Relaxed structures from a DFT study of these cases:
- the close-packed steps (A and B in turn) on the (0001) surface of Co (P63/mmc); unreconstructed, one layer high, from the vicinal (01-14) surface with terraces 4.2 Å wide
- the (01-14) surface of Co (P63/mmc); unreconstructed, vicinal to (0001)

They can include metastable forms, forms that only their symmetry keeps from distorting, and reference structures, such as a clean host or a free molecule. Many lattices were held, and may come from another functional.

A slab (36 Co atoms, net moment 58.5 μB), relaxed in PBEsol:
36
Lattice="2.4539 0 0 0 9.378 0 0 0 27.6" pbc="T T F"
Co 1.227 4.415 6.122
Co 0 0.373 6.44
Co 0 6.329 6.961
Co 1.227 2.298 7.164
Co 1.227 8.241 7.775
Co 0 4.225 8.112
Co 0 0.826 8.705
Co 1.227 6.141 9.012
Co 1.227 2.732 9.594
Co 0 8.074 9.9
Co 0 4.651 10.518
Co 1.227 0.615 10.808
Co 1.227 6.585 11.403
Co 0 2.539 11.7
Co 0 8.516 12.299
Co 1.227 4.469 12.603
Co 1.227 1.063 13.2
Co 0 6.394 13.498
Co 0 2.984 14.102
Co 1.227 8.315 14.4
Co 1.227 4.909 14.997
Co 0 0.862 15.301
Co 0 6.839 15.9
Co 1.227 2.793 16.197
Co 1.227 8.763 16.792
Co 0 4.727 17.082
Co 0 1.304 17.7
Co 1.227 6.646 18.006
Co 1.227 3.237 18.588
Co 0 8.552 18.895
Co 0 5.153 19.488
Co 1.227 1.137 19.825
Co 1.227 7.08 20.436
Co 0 3.049 20.639
Co 0 9.005 21.16
Co 1.227 4.963 21.478

A slab (4 Co atoms, net moment 6.6 μB), relaxed in PBEsol:
4
Lattice="2.4539 0 0 1.2269 2.1251 0 0 0 17.9" pbc="T T F"
Co 2.454 1.417 6.016
Co 1.227 0.708 7.931
Co 2.454 1.417 9.969
Co 1.227 0.708 11.884

A slab (5 Co atoms, net moment 8.2 μB), relaxed in PBEsol:
5
Lattice="2.4539 0 0 1.2269 2.1251 0 0 0 19.9" pbc="T T F"
Co 2.454 1.417 6.025
Co 1.227 0.708 7.953
Co 2.454 1.417 9.95
Co 1.227 0.708 11.947
Co 2.454 1.417 13.875

A slab (6 Co atoms, net moment 9.8 μB), relaxed in PBEsol:
6
Lattice="2.4539 0 0 1.2269 2.1251 0 0 0 21.9" pbc="T T F"
Co 2.454 1.417 6.033
Co 1.227 0.708 7.955
Co 2.454 1.417 9.972
Co 1.227 0.708 11.928
Co 2.454 1.417 13.945
Co 1.227 0.708 15.867

A slab (7 Co atoms, net moment 11.3 μB), relaxed in PBEsol:
7
Lattice="2.4539 0 0 1.2269 2.1251 0 0 0 23.9" pbc="T T F"
Co 2.454 1.417 6.044
Co 1.227 0.708 7.967
Co 2.454 1.417 9.976
Co 1.227 0.708 11.95
Co 2.454 1.417 13.924
Co 1.227 0.708 15.933
Co 2.454 1.417 17.856

A slab (8 Co atoms, net moment 12.9 μB), relaxed in PBEsol:
8
Lattice="2.4539 0 0 1.2269 2.1251 0 0 0 25.9" pbc="T T F"
Co 2.454 1.417 6.051
Co 1.227 0.708 7.973
Co 2.454 1.417 9.986
Co 1.227 0.708 11.952
Co 2.454 1.417 13.948
Co 1.227 0.708 15.914
Co 2.454 1.417 17.927
Co 1.227 0.708 19.849

A slab (9 Co atoms, net moment 14.5 μB), relaxed in PBEsol:
9
Lattice="2.4539 0 0 1.2269 2.1251 0 0 0 27.8" pbc="T T F"
Co 2.454 1.417 6.008
Co 1.227 0.708 7.931
Co 2.454 1.417 9.943
Co 1.227 0.708 11.913
Co 2.454 1.417 13.9
Co 1.227 0.708 15.887
Co 2.454 1.417 17.857
Co 1.227 0.708 19.869
Co 2.454 1.417 21.792

A slab (10 Co atoms, net moment 16.1 μB), relaxed in PBEsol:
10
Lattice="2.4539 0 0 1.2269 2.1251 0 0 0 29.8" pbc="T T F"
Co 2.454 1.417 6.017
Co 1.227 0.708 7.941
Co 2.454 1.417 9.953
Co 1.227 0.708 11.921
Co 2.454 1.417 13.911
Co 1.227 0.708 15.889
Co 2.454 1.417 17.879
Co 1.227 0.708 19.847
Co 2.454 1.417 21.859
Co 1.227 0.708 23.783

A slab (11 Co atoms, net moment 17.6 μB), relaxed in PBEsol:
11
Lattice="2.4539 0 0 1.2269 2.1251 0 0 0 31.8" pbc="T T F"
Co 2.454 1.417 6.027
Co 1.227 0.708 7.951
Co 2.454 1.417 9.962
Co 1.227 0.708 11.931
Co 2.454 1.417 13.919
Co 1.227 0.708 15.9
Co 2.454 1.417 17.881
Co 1.227 0.708 19.869
Co 2.454 1.417 21.838
Co 1.227 0.708 23.849
Co 2.454 1.417 25.773

A slab (12 Co atoms, net moment 19.2 μB), relaxed in PBEsol:
12
Lattice="2.4539 0 0 1.2269 2.1251 0 0 0 33.8" pbc="T T F"
Co 2.454 1.417 6.037
Co 1.227 0.708 7.96
Co 2.454 1.417 9.972
Co 1.227 0.708 11.94
Co 2.454 1.417 13.929
Co 1.227 0.708 15.908
Co 2.454 1.417 17.892
Co 1.227 0.708 19.871
Co 2.454 1.417 21.86
Co 1.227 0.708 23.828
Co 2.454 1.417 25.84
Co 1.227 0.708 27.763

A slab (13 Co atoms, net moment 20.8 μB), relaxed in PBEsol:
13
Lattice="2.4539 0 0 1.2269 2.1251 0 0 0 35.8" pbc="T T F"
Co 2.454 1.417 6.048
Co 1.227 0.708 7.97
Co 2.454 1.417 9.982
Co 1.227 0.708 11.95
Co 2.454 1.417 13.938
Co 1.227 0.708 15.917
Co 2.454 1.417 17.9
Co 1.227 0.708 19.883
Co 2.454 1.417 21.862
Co 1.227 0.708 23.85
Co 2.454 1.417 25.818
Co 1.227 0.708 27.83
Co 2.454 1.417 29.752

A slab (26 Co atoms, net moment 42.8 μB), relaxed in PBEsol:
26
Lattice="2.4539 0 0 0 9.378 0 0 0 23.1" pbc="T T F"
Co 0.613 9.235 6.118
Co 1.84 5.187 6.441
Co 1.84 1.771 6.963
Co 0.613 7.116 7.164
Co 0.613 3.68 7.778
Co 1.84 9.044 8.11
Co 1.84 5.642 8.704
Co 0.613 1.582 9.008
Co 0.613 7.545 9.597
Co 1.84 3.51 9.902
Co 1.84 0.088 10.511
Co 0.613 5.423 10.808
Co 0.613 2.021 11.406
Co 1.84 7.357 11.694
Co 1.84 3.955 12.292
Co 0.613 9.29 12.589
Co 0.613 5.868 13.198
Co 1.84 1.833 13.503
Co 1.84 7.796 14.092
Co 0.613 3.736 14.396
Co 0.613 0.334 14.99
Co 1.84 5.698 15.322
Co 1.84 2.262 15.936
Co 0.613 7.607 16.137
Co 0.613 4.191 16.659
Co 1.84 0.143 16.982
